Relaxed structures from a DFT study of these cases, among others:
- the reaction Zr(C2H5)* + F* + C2H6(g) → Zr(C2H5)2* + HF(g) at the added Zr atom (originally bonded to 6 F) on β-ZrF4(100) with one added ZrF4 unit
- the reaction Zr(C2H5)2* + 2 F* → ZrF2(C2H5)2(g) at the added Zr atom (originally bonded to 6 F) on β-ZrF4(100) with one added ZrF4 unit
- the reaction Zr* + 4 F* → ZrF4(g) at the added Zr atom (originally bonded to 6 F) on β-ZrF4(100) with one added ZrF4 unit
- the reaction Zr* + 4 F* + 2 C2H6(g) → ZrF2(C2H5)2(g) + 2 HF(g) at the added Zr atom (originally bonded to 6 F) on β-ZrF4(100) with one added ZrF4 unit
- the etch reaction ZrF4(s) + 2 C2H6(g) → ZrF2(C2H5)2(g) + 2 HF(g) of bulk ZrF4 (C2/c)
- the reaction Zr(C2H5)* + F* + Zn(C2H5)2(g) → Zr(C2H5)2* + ZnF(C2H5)(g) at the added Zr atom (originally bonded to 6 F) on β-ZrF4(100) with one added ZrF4 unit
- the reaction Zr* + 4 F* + 2 Zn(C2H5)2(g) → ZrF2(C2H5)2(g) + 2 ZnF(C2H5)(g) at the added Zr atom (originally bonded to 6 F) on β-ZrF4(100) with one added ZrF4 unit
- the added Zr atom (originally bonded to 6 F) carrying 1 C2H5 (the surface has 1 F fewer) on β-ZrF4(100) with one added ZrF4 unit

They can include metastable forms and reference structures, such as a clean host or a free molecule. Learned potentials proposed many of the starting structures, and made any amorphous part.

A slab (4 C, 130 F, 10 H and 33 Zr atoms), relaxed in r2SCAN+rVV10 with the first 54 atoms held:
177
Lattice="12.5928 0 0 3.1541 12.1914 0 0 0 35" pbc="T T F"
F 8.293 0.229 6.013
F 3.203 1.425 6
F 3.574 6.325 6.014
F 11.076 7.521 6
F 10.513 4.226 6.604
F 6.764 6.041 6.618
F 5.794 10.322 6.604
F 14.638 12.137 6.617
F 1.495 4.386 6.896
F 9.369 10.482 6.896
F 5.878 0.895 7.079
F 13.751 6.991 7.079
F 4.005 3.724 7.285
F 11.879 9.819 7.285
Zr 4.113 1.719 7.613
Zr 2.83 5.574 7.57
Zr 11.987 7.815 7.613
Zr 10.704 11.67 7.57
F 10.845 2.102 8.087
F 6.126 8.197 8.088
F 8.74 5.354 8.188
F 4.021 11.45 8.188
F 11.486 5.972 8.32
F 6.767 12.068 8.32
F 4.787 5.819 8.4
F 12.66 11.915 8.4
Zr 11.532 0.152 8.48
Zr 10.416 4.125 8.471
Zr 6.812 6.248 8.48
Zr 5.697 10.221 8.471
F 7.436 0.999 9.049
F 2.662 2.151 9
F 2.717 7.094 9.049
F 10.536 8.247 9.001
F 0.376 1.393 9.327
F 5.309 2.244 9.284
F 8.855 3.015 9.265
F 12.305 3.808 9.312
F 6.688 4.335 9.289
F 8.249 7.488 9.327
F 13.182 8.34 9.285
F 4.135 9.111 9.265
F 7.586 9.904 9.312
F 14.561 10.431 9.289
F 2.225 4.56 9.396
F 10.1 10.656 9.396
F 10.72 0.757 10.428
Zr 7.088 2.545 10.386
Zr 1.327 2.974 10.4
F 10.132 5.055 10.414
F 6.001 6.853 10.428
Zr 2.369 8.641 10.386
Zr 9.201 9.069 10.4
F 5.413 11.15 10.414
F 14.063 7.056 11.433
F 11.012 9.43 11.424
F 6.199 0.975 11.454
F 1.843 1.195 11.456
F 8.641 1.627 11.483
F 3.098 3.366 11.489
F 5.616 3.501 11.542
F 8.036 4.031 11.467
F 9.707 7.299 11.452
F 3.925 7.739 11.51
F 3.319 10.139 11.477
F 8.671 10.732 11.542
F 12.289 2.456 11.566
F 13.414 4.636 11.56
F 7.55 8.556 11.553
F 13.512 9.581 11.565
Zr 9.383 5.385 12.333
F 7.489 6.173 12.319
Zr 4.67 11.486 12.35
F 12.228 0.097 12.351
Zr 10.607 1.468 12.364
F 10.302 3.485 12.368
Zr 5.891 7.559 12.372
F 5.582 9.593 12.414
F 5.084 5.702 12.811
F 11.392 5.686 12.766
F 6.676 11.804 12.768
F 13.002 11.784 12.773
F 10.595 11.332 12.988
Zr 12.155 9.926 13.125
F 4.628 1.795 13.171
Zr 4.303 3.807 13.169
F 2.683 5.178 13.221
Zr 13.393 5.995 13.18
F 12.452 7.895 13.184
Zr 8.694 12.091 13.168
F 2.22 7.445 13.844
F 9.372 6.732 13.944
F 10.451 9.024 13.886
F 1.496 0.613 13.988
F 9.282 1.801 13.965
F 2.622 2.796 13.973
F 6.272 3.626 14.024
F 13.05 4.027 14.038
F 8.663 4.335 14.016
F 4.639 7.946 14.048
F 7.139 7.909 14.037
F 8.366 10.208 14.048
F 6.904 1.21 14.073
F 11.793 1.842 14.085
F 14.004 9.771 14.131
F 3.887 10.406 14.073
F 4.851 0.24 15.133
Zr 0.974 2.309 15.124
Zr 7.845 2.758 15.148
F 4.196 4.439 15.128
F 12.839 6.268 15.112
Zr 8.892 8.394 15.102
Zr 3.053 8.8 15.114
F 11.891 10.837 15.075
F 10.704 7.638 15.907
F 9.631 3.144 16.127
F 3.516 6.933 16.089
F 0.201 0.677 16.234
F 2.634 1.437 16.221
F 1.927 3.817 16.219
F 14.004 8.215 16.202
F 7.313 9.171 16.215
F 8.269 0.954 16.253
F 6.085 2.307 16.276
F 9.711 9.961 16.274
F 7.473 4.357 16.425
F 8.307 6.895 16.404
F 15.055 10.41 16.435
F 12.176 3.062 16.493
F 4.644 9.178 16.476
Zr 4.523 1.188 17.039
Zr 3.361 5.108 17.042
Zr 11.181 11.203 17.001
F 5.416 5.518 17.135
F 12.12 9.403 17.14
Zr 12.388 7.232 17.166
F 6.799 11.481 17.172
F 11.502 5.388 17.298
F 14.08 5.915 17.341
F 6.26 0.026 17.403
F 4.052 3.166 17.481
F 13.097 11.785 17.616
Zr 6.104 9.703 17.889
Zr 15.163 11.82 17.894
Zr 10.717 3.479 17.977
Zr 7.318 5.804 17.975
F 6.233 7.642 18.031
F 4.497 11.211 18.056
F 9.185 4.881 18.212
F 10.702 7.617 18.414
F 11.786 1.531 18.473
F 9.342 2.303 18.616
F 8.021 9.719 18.671
F 13.19 7.692 18.829
F 10.658 10.545 18.839
F 4.365 1.033 18.918
F 3.491 5.349 18.905
F 8.322 7.037 19.262
F 6.684 4.73 19.384
F 11.558 3.994 19.596
F 14.892 10.99 19.562
F 5.578 9.577 19.702
Zr 9.605 8.766 19.806
H 12.231 9.074 20.67
H 9.191 10.726 20.748
H 10.212 6.913 20.822
H 11.933 6.736 20.949
C 11.306 8.821 21.189
H 7.276 8.539 21.338
H 7.548 10.902 21.277
C 11.117 7.328 21.361
C 8.462 10.366 21.533
C 8.291 8.861 21.569
H 11.215 9.39 22.111
H 10.916 7.035 22.39
H 8.892 10.775 22.445
H 8.635 8.401 22.492

A slab (4 C, 130 F, 10 H and 33 Zr atoms), relaxed in r2SCAN+rVV10 with the first 54 atoms held:
177
Lattice="12.5928 0 0 3.1541 12.1914 0 0 0 35" pbc="T T F"
F 8.293 0.229 6.013
F 3.203 1.425 6
F 3.574 6.325 6.014
F 11.076 7.521 6
F 10.513 4.226 6.604
F 6.764 6.041 6.618
F 5.794 10.322 6.604
F 14.638 12.137 6.617
F 1.495 4.386 6.896
F 9.369 10.482 6.896
F 5.878 0.895 7.079
F 13.751 6.991 7.079
F 4.005 3.724 7.285
F 11.879 9.819 7.285
Zr 4.113 1.719 7.613
Zr 2.83 5.574 7.57
Zr 11.987 7.815 7.613
Zr 10.704 11.67 7.57
F 10.845 2.102 8.087
F 6.126 8.197 8.088
F 8.74 5.354 8.188
F 4.021 11.45 8.188
F 11.486 5.972 8.32
F 6.767 12.068 8.32
F 4.787 5.819 8.4
F 12.66 11.915 8.4
Zr 11.532 0.152 8.48
Zr 10.416 4.125 8.471
Zr 6.812 6.248 8.48
Zr 5.697 10.221 8.471
F 7.436 0.999 9.049
F 2.662 2.151 9
F 2.717 7.094 9.049
F 10.536 8.247 9.001
F 0.376 1.393 9.327
F 5.309 2.244 9.284
F 8.855 3.015 9.265
F 12.305 3.808 9.312
F 6.688 4.335 9.289
F 8.249 7.488 9.327
F 13.182 8.34 9.285
F 4.135 9.111 9.265
F 7.586 9.904 9.312
F 14.561 10.431 9.289
F 2.225 4.56 9.396
F 10.1 10.656 9.396
F 10.72 0.757 10.428
Zr 7.088 2.545 10.386
Zr 1.327 2.974 10.4
F 10.132 5.055 10.414
F 6.001 6.853 10.428
Zr 2.369 8.641 10.386
Zr 9.201 9.069 10.4
F 5.413 11.15 10.414
F 14.094 7.039 11.427
F 9.699 7.288 11.433
F 6.209 0.972 11.461
F 1.831 1.186 11.453
F 8.64 1.634 11.483
F 3.085 3.344 11.504
F 5.612 3.49 11.547
F 8.026 4.044 11.469
F 13.395 4.643 11.54
F 3.919 7.744 11.51
F 7.546 8.562 11.543
F 10.97 9.421 11.496
F 3.311 10.15 11.474
F 8.669 10.75 11.526
F 12.285 2.458 11.562
F 13.506 9.573 11.564
Zr 9.379 5.387 12.34
F 12.217 0.097 12.38
Zr 10.604 1.467 12.367
F 10.289 3.483 12.368
F 7.489 6.187 12.35
Zr 5.886 7.561 12.363
F 5.565 9.59 12.403
Zr 4.665 11.487 12.354
F 5.086 5.701 12.791
F 11.391 5.671 12.761
F 6.672 11.789 12.778
F 12.983 11.776 12.753
Zr 13.4 5.987 13.14
F 12.475 7.877 13.113
F 10.574 11.28 13.067
F 4.623 1.792 13.18
Zr 4.312 3.811 13.184
F 2.69 5.173 13.164
Zr 12.169 9.919 13.167
Zr 8.691 12.086 13.167
F 9.403 6.788 13.914
F 2.195 7.374 13.942
F 1.501 0.633 13.983
F 9.287 1.791 13.968
F 2.645 2.816 14.027
F 6.273 3.64 14.036
F 8.662 4.351 14.039
F 4.609 7.922 14.04
F 7.093 7.979 14.016
F 8.392 10.142 13.99
F 6.907 1.214 14.051
F 11.807 1.892 14.07
F 13.08 4.064 14.051
F 10.594 8.961 14.106
F 14.035 9.721 14.129
F 3.899 10.402 14.079
F 4.84 0.183 15.117
Zr 0.973 2.317 15.139
F 4.19 4.51 15.123
F 12.715 6.312 15.073
Zr 8.832 8.398 15.116
Zr 3.082 8.792 15.139
F 11.99 10.864 15.092
Zr 7.842 2.743 15.16
F 9.65 3.139 16.11
F 8.016 6.74 16.079
F 12.741 0.677 16.184
F 6.028 2.277 16.207
F 1.906 3.901 16.24
F 3.537 6.95 16.168
F 10.425 7.545 16.233
F 9.688 10.033 16.198
F 8.251 0.968 16.27
F 2.595 1.443 16.251
F 14.027 8.203 16.271
F 7.374 9.139 16.34
F 15.087 10.388 16.432
F 12.201 3.054 16.51
F 7.46 4.242 16.539
F 4.693 9.195 16.451
Zr 4.509 1.163 17.042
Zr 12.342 7.173 17.018
Zr 11.159 11.185 17.014
Zr 3.374 5.113 17.085
F 11.413 5.355 17.149
F 12.044 9.277 17.055
F 5.426 5.479 17.204
F 6.84 11.45 17.197
F 6.254 0.056 17.418
F 4.045 3.17 17.448
F 14.034 6.028 17.474
F 13.104 11.716 17.591
Zr 7.391 5.874 17.913
Zr 15.17 11.817 17.885
Zr 10.711 3.464 17.974
Zr 6.068 9.706 17.983
F 4.533 11.327 17.998
F 6.235 7.64 18.086
F 9.185 4.868 18.253
F 11.768 1.516 18.471
F 9.337 2.291 18.615
F 8.693 7.337 18.598
F 10.657 10.499 18.758
F 4.332 1.075 18.916
F 3.443 5.306 18.948
F 11.922 7.386 18.855
F 7.804 9.72 19
F 11.663 4.015 19.508
F 14.935 10.902 19.506
F 6.792 5.208 19.566
F 5.109 9.461 19.587
Zr 9.446 8.664 20.246
H 10.379 6.2 20.472
H 8.713 6.096 21.031
H 6.431 7.924 20.99
F 11.019 9.318 21.08
C 9.645 6.663 21.152
H 7.71 10.192 21.589
C 8.033 9.169 21.844
C 6.841 8.219 21.961
H 7.132 7.302 22.473
H 6.01 8.663 22.516
C 10.15 6.595 22.589
H 11.069 7.17 22.716
H 8.585 9.241 22.786
H 10.36 5.567 22.9
H 9.415 6.999 23.289

A slab (4 C, 130 F, 10 H and 33 Zr atoms), relaxed in r2SCAN+rVV10 with the first 54 atoms held:
177
Lattice="12.5928 0 0 3.1541 12.1914 0 0 0 35" pbc="T T F"
F 8.293 0.229 6.013
F 3.203 1.425 6
F 3.574 6.325 6.014
F 11.076 7.521 6
F 10.513 4.226 6.604
F 6.764 6.041 6.618
F 5.794 10.322 6.604
F 14.638 12.137 6.617
F 1.495 4.386 6.896
F 9.369 10.482 6.896
F 5.878 0.895 7.079
F 13.751 6.991 7.079
F 4.005 3.724 7.285
F 11.879 9.819 7.285
Zr 4.113 1.719 7.613
Zr 2.83 5.574 7.57
Zr 11.987 7.815 7.613
Zr 10.704 11.67 7.57
F 10.845 2.102 8.087
F 6.126 8.197 8.088
F 8.74 5.354 8.188
F 4.021 11.45 8.188
F 11.486 5.972 8.32
F 6.767 12.068 8.32
F 4.787 5.819 8.4
F 12.66 11.915 8.4
Zr 11.532 0.152 8.48
Zr 10.416 4.125 8.471
Zr 6.812 6.248 8.48
Zr 5.697 10.221 8.471
F 7.436 0.999 9.049
F 2.662 2.151 9
F 2.717 7.094 9.049
F 10.536 8.247 9.001
F 0.376 1.393 9.327
F 5.309 2.244 9.284
F 8.855 3.015 9.265
F 12.305 3.808 9.312
F 6.688 4.335 9.289
F 8.249 7.488 9.327
F 13.182 8.34 9.285
F 4.135 9.111 9.265
F 7.586 9.904 9.312
F 14.561 10.431 9.289
F 2.225 4.56 9.396
F 10.1 10.656 9.396
F 10.72 0.757 10.428
Zr 7.088 2.545 10.386
Zr 1.327 2.974 10.4
F 10.132 5.055 10.414
F 6.001 6.853 10.428
Zr 2.369 8.641 10.386
Zr 9.201 9.069 10.4
F 5.413 11.15 10.414
F 14.068 7.054 11.431
F 9.707 7.298 11.447
F 11.002 9.43 11.439
F 6.196 0.975 11.454
F 1.842 1.195 11.456
F 8.64 1.628 11.482
F 3.1 3.365 11.486
F 5.616 3.496 11.544
F 8.035 4.033 11.468
F 3.926 7.741 11.51
F 3.318 10.139 11.478
F 8.671 10.736 11.538
F 12.288 2.456 11.565
F 13.416 4.633 11.564
F 7.552 8.557 11.555
F 13.508 9.584 11.559
Zr 9.384 5.387 12.333
F 7.49 6.175 12.322
F 12.227 0.097 12.353
Zr 10.607 1.469 12.363
F 10.3 3.487 12.368
Zr 5.892 7.559 12.373
F 5.581 9.593 12.413
Zr 4.67 11.485 12.35
F 5.083 5.702 12.806
F 11.393 5.686 12.761
F 6.677 11.802 12.773
F 12.997 11.787 12.769
F 10.593 11.324 13.004
Zr 12.161 9.927 13.13
F 4.627 1.794 13.185
Zr 4.302 3.808 13.168
F 2.684 5.18 13.22
Zr 13.392 5.996 13.182
F 12.457 7.896 13.167
Zr 8.696 12.089 13.166
F 2.219 7.442 13.846
F 9.382 6.746 13.937
F 10.486 9.022 13.936
F 1.495 0.613 13.986
F 9.285 1.805 13.963
F 2.614 2.801 13.963
F 6.273 3.635 14.022
F 13.049 4.037 14.048
F 8.662 4.346 14.02
F 4.636 7.942 14.049
F 7.133 7.909 14.04
F 8.373 10.189 14.034
F 6.909 1.219 14.057
F 11.795 1.846 14.082
F 14.013 9.774 14.12
F 3.892 10.405 14.075
F 4.876 0.217 15.133
Zr 0.973 2.308 15.122
Zr 7.843 2.762 15.143
F 4.197 4.439 15.128
F 12.814 6.286 15.108
Zr 8.888 8.393 15.107
Zr 3.054 8.798 15.115
F 11.912 10.85 15.084
F 10.657 7.631 15.977
F 9.629 3.149 16.119
F 3.509 6.933 16.095
F 0.205 0.676 16.233
F 8.265 0.957 16.248
F 2.644 1.436 16.201
F 1.932 3.807 16.223
F 13.99 8.224 16.18
F 7.326 9.164 16.238
F 6.077 2.296 16.257
F 9.702 9.982 16.275
F 7.458 4.337 16.445
F 8.27 6.869 16.371
F 15.055 10.408 16.435
F 12.175 3.057 16.489
F 4.646 9.175 16.476
Zr 4.521 1.179 17.034
Zr 3.365 5.102 17.044
Zr 11.18 11.211 16.996
F 5.417 5.528 17.144
F 12.089 9.397 17.146
F 6.786 11.479 17.143
Zr 12.402 7.226 17.18
F 11.512 5.379 17.298
F 14.079 5.903 17.327
F 6.265 0.034 17.421
F 4.061 3.161 17.478
F 13.093 11.78 17.619
Zr 6.092 9.712 17.899
Zr 15.16 11.819 17.894
Zr 10.717 3.476 17.974
Zr 7.325 5.808 17.975
F 6.254 7.649 18.055
F 4.498 11.224 18.051
F 9.183 4.877 18.206
F 11.78 1.527 18.469
F 10.779 7.558 18.509
F 9.335 2.299 18.601
F 7.986 9.789 18.709
F 13.281 7.744 18.782
F 4.338 1.018 18.91
F 3.483 5.335 18.906
F 10.657 10.557 18.853
F 8.388 7.062 19.217
F 6.691 4.788 19.422
F 11.558 3.975 19.593
F 14.896 10.991 19.562
F 5.52 9.567 19.696
Zr 9.612 8.788 19.758
H 12.104 8.875 20.589
H 9.219 10.69 20.814
H 7.248 8.5 21.236
C 11.222 8.717 21.23
H 11.147 7.611 21.33
H 7.554 10.853 21.287
C 8.265 8.796 21.489
C 8.453 10.296 21.548
H 8.612 8.267 22.373
H 11.498 10.452 22.489
H 8.853 10.653 22.495
C 11.413 9.367 22.585
H 12.319 9.018 23.089
H 10.573 9.16 23.252

A slab (4 C, 130 F, 10 H and 33 Zr atoms), relaxed in r2SCAN+rVV10 with the first 54 atoms held:
177
Lattice="12.5928 0 0 3.1541 12.1914 0 0 0 35" pbc="T T F"
F 8.293 0.229 6.013
F 3.203 1.425 6
F 3.574 6.325 6.014
F 11.076 7.521 6
F 10.513 4.226 6.604
F 6.764 6.041 6.618
F 5.794 10.322 6.604
F 14.638 12.137 6.617
F 1.495 4.386 6.896
F 9.369 10.482 6.896
F 5.878 0.895 7.079
F 13.751 6.991 7.079
F 4.005 3.724 7.285
F 11.879 9.819 7.285
Zr 4.113 1.719 7.613
Zr 2.83 5.574 7.57
Zr 11.987 7.815 7.613
Zr 10.704 11.67 7.57
F 10.845 2.102 8.087
F 6.126 8.197 8.088
F 8.74 5.354 8.188
F 4.021 11.45 8.188
F 11.486 5.972 8.32
F 6.767 12.068 8.32
F 4.787 5.819 8.4
F 12.66 11.915 8.4
Zr 11.532 0.152 8.48
Zr 10.416 4.125 8.471
Zr 6.812 6.248 8.48
Zr 5.697 10.221 8.471
F 7.436 0.999 9.049
F 2.662 2.151 9
F 2.717 7.094 9.049
F 10.536 8.247 9.001
F 0.376 1.393 9.327
F 5.309 2.244 9.284
F 8.855 3.015 9.265
F 12.305 3.808 9.312
F 6.688 4.335 9.289
F 8.249 7.488 9.327
F 13.182 8.34 9.285
F 4.135 9.111 9.265
F 7.586 9.904 9.312
F 14.561 10.431 9.289
F 2.225 4.56 9.396
F 10.1 10.656 9.396
F 10.72 0.757 10.428
Zr 7.088 2.545 10.386
Zr 1.327 2.974 10.4
F 10.132 5.055 10.414
F 6.001 6.853 10.428
Zr 2.369 8.641 10.386
Zr 9.201 9.069 10.4
F 5.413 11.15 10.414
F 6.208 0.963 11.449
F 1.832 1.185 11.45
F 14.083 7.048 11.435
F 9.704 7.292 11.44
F 8.641 1.635 11.48
F 3.088 3.341 11.495
F 5.617 3.488 11.548
F 8.03 4.044 11.466
F 13.389 4.644 11.536
F 3.918 7.74 11.51
F 7.553 8.561 11.549
F 10.965 9.436 11.503
F 3.309 10.145 11.479
F 8.678 10.746 11.538
F 12.288 2.455 11.566
F 13.495 9.572 11.552
Zr 9.381 5.39 12.339
F 7.49 6.187 12.343
F 12.216 0.091 12.378
Zr 10.605 1.467 12.366
F 10.295 3.487 12.374
Zr 5.888 7.56 12.365
F 5.567 9.584 12.391
Zr 4.666 11.484 12.352
F 5.084 5.701 12.779
F 11.39 5.685 12.761
F 6.672 11.78 12.778
F 12.976 11.779 12.753
F 2.685 5.171 13.136
Zr 13.398 5.984 13.148
F 10.576 11.287 13.121
F 4.607 1.791 13.161
Zr 4.305 3.815 13.175
F 12.485 7.885 13.154
Zr 12.177 9.918 13.173
Zr 8.689 12.091 13.163
F 9.39 6.771 13.936
F 2.204 7.357 13.949
F 1.507 0.644 13.967
F 6.892 1.258 14.003
F 9.284 1.794 13.959
F 2.649 2.826 14.029
F 6.243 3.66 14.048
F 13.075 4.045 14.033
F 8.646 4.349 14.023
F 4.613 7.918 14.042
F 7.102 7.961 14.03
F 8.385 10.158 14.017
F 11.801 1.87 14.077
F 10.561 8.958 14.074
F 14.1 9.735 14.064
F 3.943 10.407 14.088
F 4.849 0.198 15.114
Zr 0.974 2.311 15.129
Zr 7.831 2.75 15.139
F 4.157 4.549 15.108
F 12.739 6.277 15.085
Zr 8.843 8.409 15.121
Zr 3.077 8.798 15.128
F 12.05 10.744 15.112
F 9.624 3.131 16.099
F 0.203 0.66 16.191
F 8.212 0.946 16.206
F 2.61 1.447 16.231
F 6.043 2.271 16.218
F 1.882 3.892 16.247
F 8.077 6.785 16.18
F 3.503 6.986 16.193
F 10.463 7.558 16.215
F 13.948 8.255 16.216
F 7.366 9.166 16.319
F 9.719 10.003 16.268
F 4.714 9.184 16.445
F 15.137 10.368 16.434
F 12.179 3.027 16.487
F 7.437 4.267 16.495
Zr 4.51 1.168 17.039
Zr 12.336 7.175 17.038
Zr 11.189 11.22 17.041
Zr 3.352 5.118 17.069
F 11.409 5.337 17.116
F 5.402 5.493 17.175
F 6.807 11.464 17.206
F 11.988 9.28 17.269
F 13.201 11.817 17.347
F 6.218 0.016 17.423
F 4.05 3.181 17.413
F 14.05 6.042 17.453
Zr 7.341 5.831 17.928
Zr 15.173 11.827 17.876
Zr 10.709 3.459 17.954
Zr 6.071 9.697 17.958
F 6.225 7.627 18.066
F 4.516 11.248 18.071
F 9.168 4.855 18.209
F 11.807 1.525 18.482
F 9.345 2.268 18.581
F 4.291 1.109 18.91
F 3.445 5.289 18.935
F 8.565 7.218 18.866
F 12.001 7.217 18.889
F 7.887 9.696 18.894
F 11.12 11.062 18.918
F 11.608 4.024 19.513
F 6.739 5.03 19.52
F 14.803 10.881 19.457
F 5.327 9.451 19.677
H 8.739 11.696 20.281
Zr 9.084 8.663 20.456
H 9.632 5.607 20.571
F 10.881 8.899 21
C 8.804 11.468 21.349
H 7.425 6.694 21.477
C 9.456 5.885 21.613
H 7.01 10.221 21.562
H 9.864 11.442 21.612
C 8.09 10.159 21.725
C 8.433 7.02 21.764
H 5.213 0.138 21.863
H 10.425 6.162 22.033
H 9.128 4.974 22.123
H 8.376 7.36 22.801
H 8.254 9.921 22.78

A molecule (4 C, 2 F, 10 H and 1 Zr atoms), relaxed in r2SCAN+rVV10:
17
pbc="F F F"
Zr -0.067 -1.363 0.625
F 0.186 -1.654 2.496
F -0.409 -2.945 -0.389
C -1.729 0.09 0.453
C -1.148 1.384 1.044
H -2.606 -0.235 1.025
H -2.059 0.239 -0.581
H -0.311 1.768 0.453
H -0.781 1.239 2.066
H -1.886 2.19 1.095
C 1.711 -0.418 -0.298
C 1.217 0.012 -1.688
H 2.079 0.439 0.276
H 2.544 -1.125 -0.386
H 0.423 0.763 -1.631
H 0.822 -0.833 -2.262
H 2.013 0.451 -2.298

A molecule (4 C, 2 F, 10 H and 1 Zr atoms), relaxed in r2SCAN+rVV10:
17
pbc="F F F"
Zr -0.651 0.839 -0.946
F -1.548 2.452 -0.46
F -0.766 0.468 -2.819
C 1.435 1.093 -0.267
C 1.004 1.168 1.204
H 2 1.97 -0.579
H 2.035 0.202 -0.471
H 0.905 2.199 1.542
H 1.673 0.643 1.888
H 0.013 0.7 1.401
C -1.532 -0.986 -0.04
C -0.323 -1.926 -0.159
H -1.911 -0.945 0.983
H -2.351 -1.332 -0.681
H 0.418 -1.739 0.621
H -0.598 -2.982 -0.092
H 0.197 -1.826 -1.124
